Relaxed structures: R-3m Ca2PI(10-14) on Fd-3m Ge(100)

2 cells of Ca2PI(10-14) on 5 of Ge(100), with [20-2-1] along [01-3]; the film is strained by +4.3% and +0.7% in the plane and −0.9% along its normal. The learned potential PET-MAD placed the film on the substrate, for up to three pairs of terminations. DFT then relaxed up to 6 Å on each side of the interface, with the rest of the substrate held and the rest of the film rigid, and the same atoms of each slab alone.

The interface (24 Ca, 80 Ge, 10 H, 12 I and 12 P atoms), relaxed in r2SCAN+rVV10:
138
Lattice="4.0008 8.0016 0 -8.0016 4.0008 0 0 0 53.76" pbc="T T F"
H -2.807 2.016 6.946
H -6.807 6.016 6.946
H -2.807 6.016 6.946
H 1.194 6.016 6.946
H -2.807 10.017 6.946
H -1.188 2.007 6.951
H -5.189 6.008 6.951
H -1.188 6.008 6.951
H 2.812 6.008 6.951
H -1.188 10.009 6.951
Ge -3.996 2.009 7.891
Ge 0.005 2.009 7.891
Ge -3.996 6.01 7.891
Ge 0.005 6.01 7.891
Ge -3.996 10.011 7.891
Ge 0.003 0.008 9.268
Ge -3.997 4.009 9.268
Ge 0.003 4.009 9.268
Ge -3.997 8.01 9.268
Ge 0.003 8.01 9.268
Ge -5.998 4.005 10.677
Ge -1.997 4.005 10.677
Ge 2.004 4.005 10.677
Ge -1.997 8.006 10.677
Ge 2.004 8.006 10.677
Ge -1.999 2.005 12.098
Ge -6 6.005 12.098
Ge -1.999 6.005 12.098
Ge 2.001 6.005 12.098
Ge -2 10.006 12.098
Ge -4.001 2 13.515
Ge 0 2 13.515
Ge -4.001 6.001 13.515
Ge 0 6.001 13.515
Ge -4.001 10.002 13.515
Ge 0 0 14.929
Ge -4.001 4.001 14.929
Ge 0 4.001 14.929
Ge -4.001 8.002 14.929
Ge 0 8.002 14.929
Ge -6.001 4.001 16.344
Ge -2 4.001 16.344
Ge 2 4.001 16.344
Ge -2 8.002 16.344
Ge 2 8.002 16.344
Ge -2 2 17.758
Ge -6.001 6.001 17.758
Ge -2 6.001 17.758
Ge 2 6.001 17.758
Ge -2 10.002 17.758
Ge -4.001 2 19.173
Ge 0 2 19.173
Ge -4.001 6.001 19.173
Ge 0 6.001 19.173
Ge -4.001 10.002 19.173
Ge 0 0 20.587
Ge -4.001 4.001 20.587
Ge 0 4.001 20.587
Ge -4.001 8.002 20.587
Ge 0 8.002 20.587
Ge -6.001 4.001 22.002
Ge -2 4.001 22.002
Ge 2 4.001 22.002
Ge -2 8.002 22.002
Ge 2 8.002 22.002
Ge -2 2 23.416
Ge -6.001 6.001 23.416
Ge -2 6.001 23.416
Ge 2 6.001 23.416
Ge -2 10.002 23.416
Ge 0.011 1.967 24.835
Ge -4.01 2.083 24.822
Ge 0.005 6.053 24.784
Ge -3.992 9.923 24.83
Ge -4.028 6.006 24.889
Ge -0.068 8.072 26.142
Ge 0.019 4.047 26.151
Ge -4.023 11.909 26.241
Ge -4.036 4.02 26.365
Ge -4.054 7.989 26.364
Ge 1.913 8.01 27.545
Ge -1.911 4.018 27.616
Ge -1.977 7.929 27.66
Ge -6.054 3.789 27.845
Ge 1.891 4.103 27.829
Ge 0.916 1.922 28.465
Ge -1.562 1.939 28.918
Ge -1.535 5.959 29.041
Ge 1.043 6.251 29.078
Ge -1.39 9.756 29.208
Ca -7.552 3.903 30.997
Ca -3.331 1.911 31.286
P 1.682 7.024 31.301
P -2.336 9.315 31.398
I -4.425 5.165 31.572
Ca -5.13 8.399 31.632
I -0.202 3.299 31.808
Ca -1.198 6.526 31.794
Ca 1.632 6.971 34.245
Ca -2.387 9.106 34.28
I -3.215 2.314 34.526
I -7.293 4.327 34.506
P -5.168 8.4 34.514
P -1.204 6.454 34.578
Ca -4.033 5.751 34.744
Ca -0.01 3.766 34.81
Ca -1.313 6.181 37.357
Ca -5.314 8.181 37.357
P -0.139 3.532 37.587
P -4.139 5.533 37.587
I 1.862 7.534 37.586
I -2.139 9.534 37.586
Ca -2.963 2.882 37.815
Ca -6.964 4.882 37.815
Ca -0.245 3.317 40.413
Ca -4.246 5.318 40.413
P -3.071 2.669 40.642
P -7.071 4.67 40.642
I -1.07 6.671 40.641
I -5.071 8.671 40.641
Ca 2.106 8.02 40.87
Ca -1.895 10.02 40.87
Ca -3.17 2.472 43.493
Ca -7.171 4.472 43.493
I -0.005 3.807 43.638
I -4.006 5.807 43.638
P 2.007 7.826 43.68
P -1.994 9.827 43.68
Ca -0.816 7.176 43.892
Ca -4.817 9.176 43.892
Ca 1.887 7.59 46.489
Ca -2.113 9.59 46.489
P -0.944 6.926 46.705
P -4.945 8.927 46.705
I -2.917 2.986 46.816
Ca 0.288 4.387 46.763
I -6.918 4.986 46.816
Ca -3.713 6.388 46.763

The strained slab of R-3m Ca2PI(10-14) alone (24 Ca, 12 I and 12 P atoms), relaxed in r2SCAN+rVV10:
48
Lattice="4.0008 8.0016 0 -8.0016 4.0008 0 0 0 28.8" pbc="T T F"
I -0.283 3.246 6.698
I -4.285 5.248 6.697
Ca -3.47 1.841 6.75
Ca -7.472 3.842 6.75
P 1.76 7.306 6.809
P -2.24 9.306 6.809
Ca -1.071 6.642 7.027
Ca -5.071 8.642 7.026
Ca 1.635 7.053 9.623
Ca -2.367 9.054 9.623
P -1.192 6.405 9.834
P -5.192 8.404 9.834
I -3.188 2.424 9.879
I -7.19 4.422 9.879
Ca -0.013 3.755 10.022
Ca -4.012 5.755 10.022
Ca -1.289 6.204 12.644
Ca -5.29 8.204 12.644
P -0.114 3.555 12.874
P -4.115 5.556 12.874
I 1.887 7.557 12.873
I -2.114 9.557 12.873
Ca -2.939 2.904 13.101
Ca -6.94 4.905 13.101
Ca -0.22 3.34 15.699
Ca -4.221 5.341 15.699
P -3.046 2.692 15.929
P -7.047 4.692 15.929
I -1.045 6.694 15.928
I -5.046 8.694 15.928
Ca 2.131 8.042 16.156
Ca -1.87 10.043 16.156
Ca -3.146 2.495 18.78
Ca -7.146 4.495 18.78
I 0.019 3.83 18.925
I -3.981 5.83 18.925
P 2.031 7.849 18.967
P -1.97 9.85 18.967
Ca -0.792 7.199 19.178
Ca -4.792 9.199 19.178
Ca 1.912 7.613 21.775
Ca -2.089 9.613 21.775
P -0.92 6.949 21.991
P -4.92 8.949 21.991
I -2.892 3.008 22.103
Ca 0.313 4.41 22.05
I -6.893 5.009 22.103
Ca -3.688 6.41 22.05
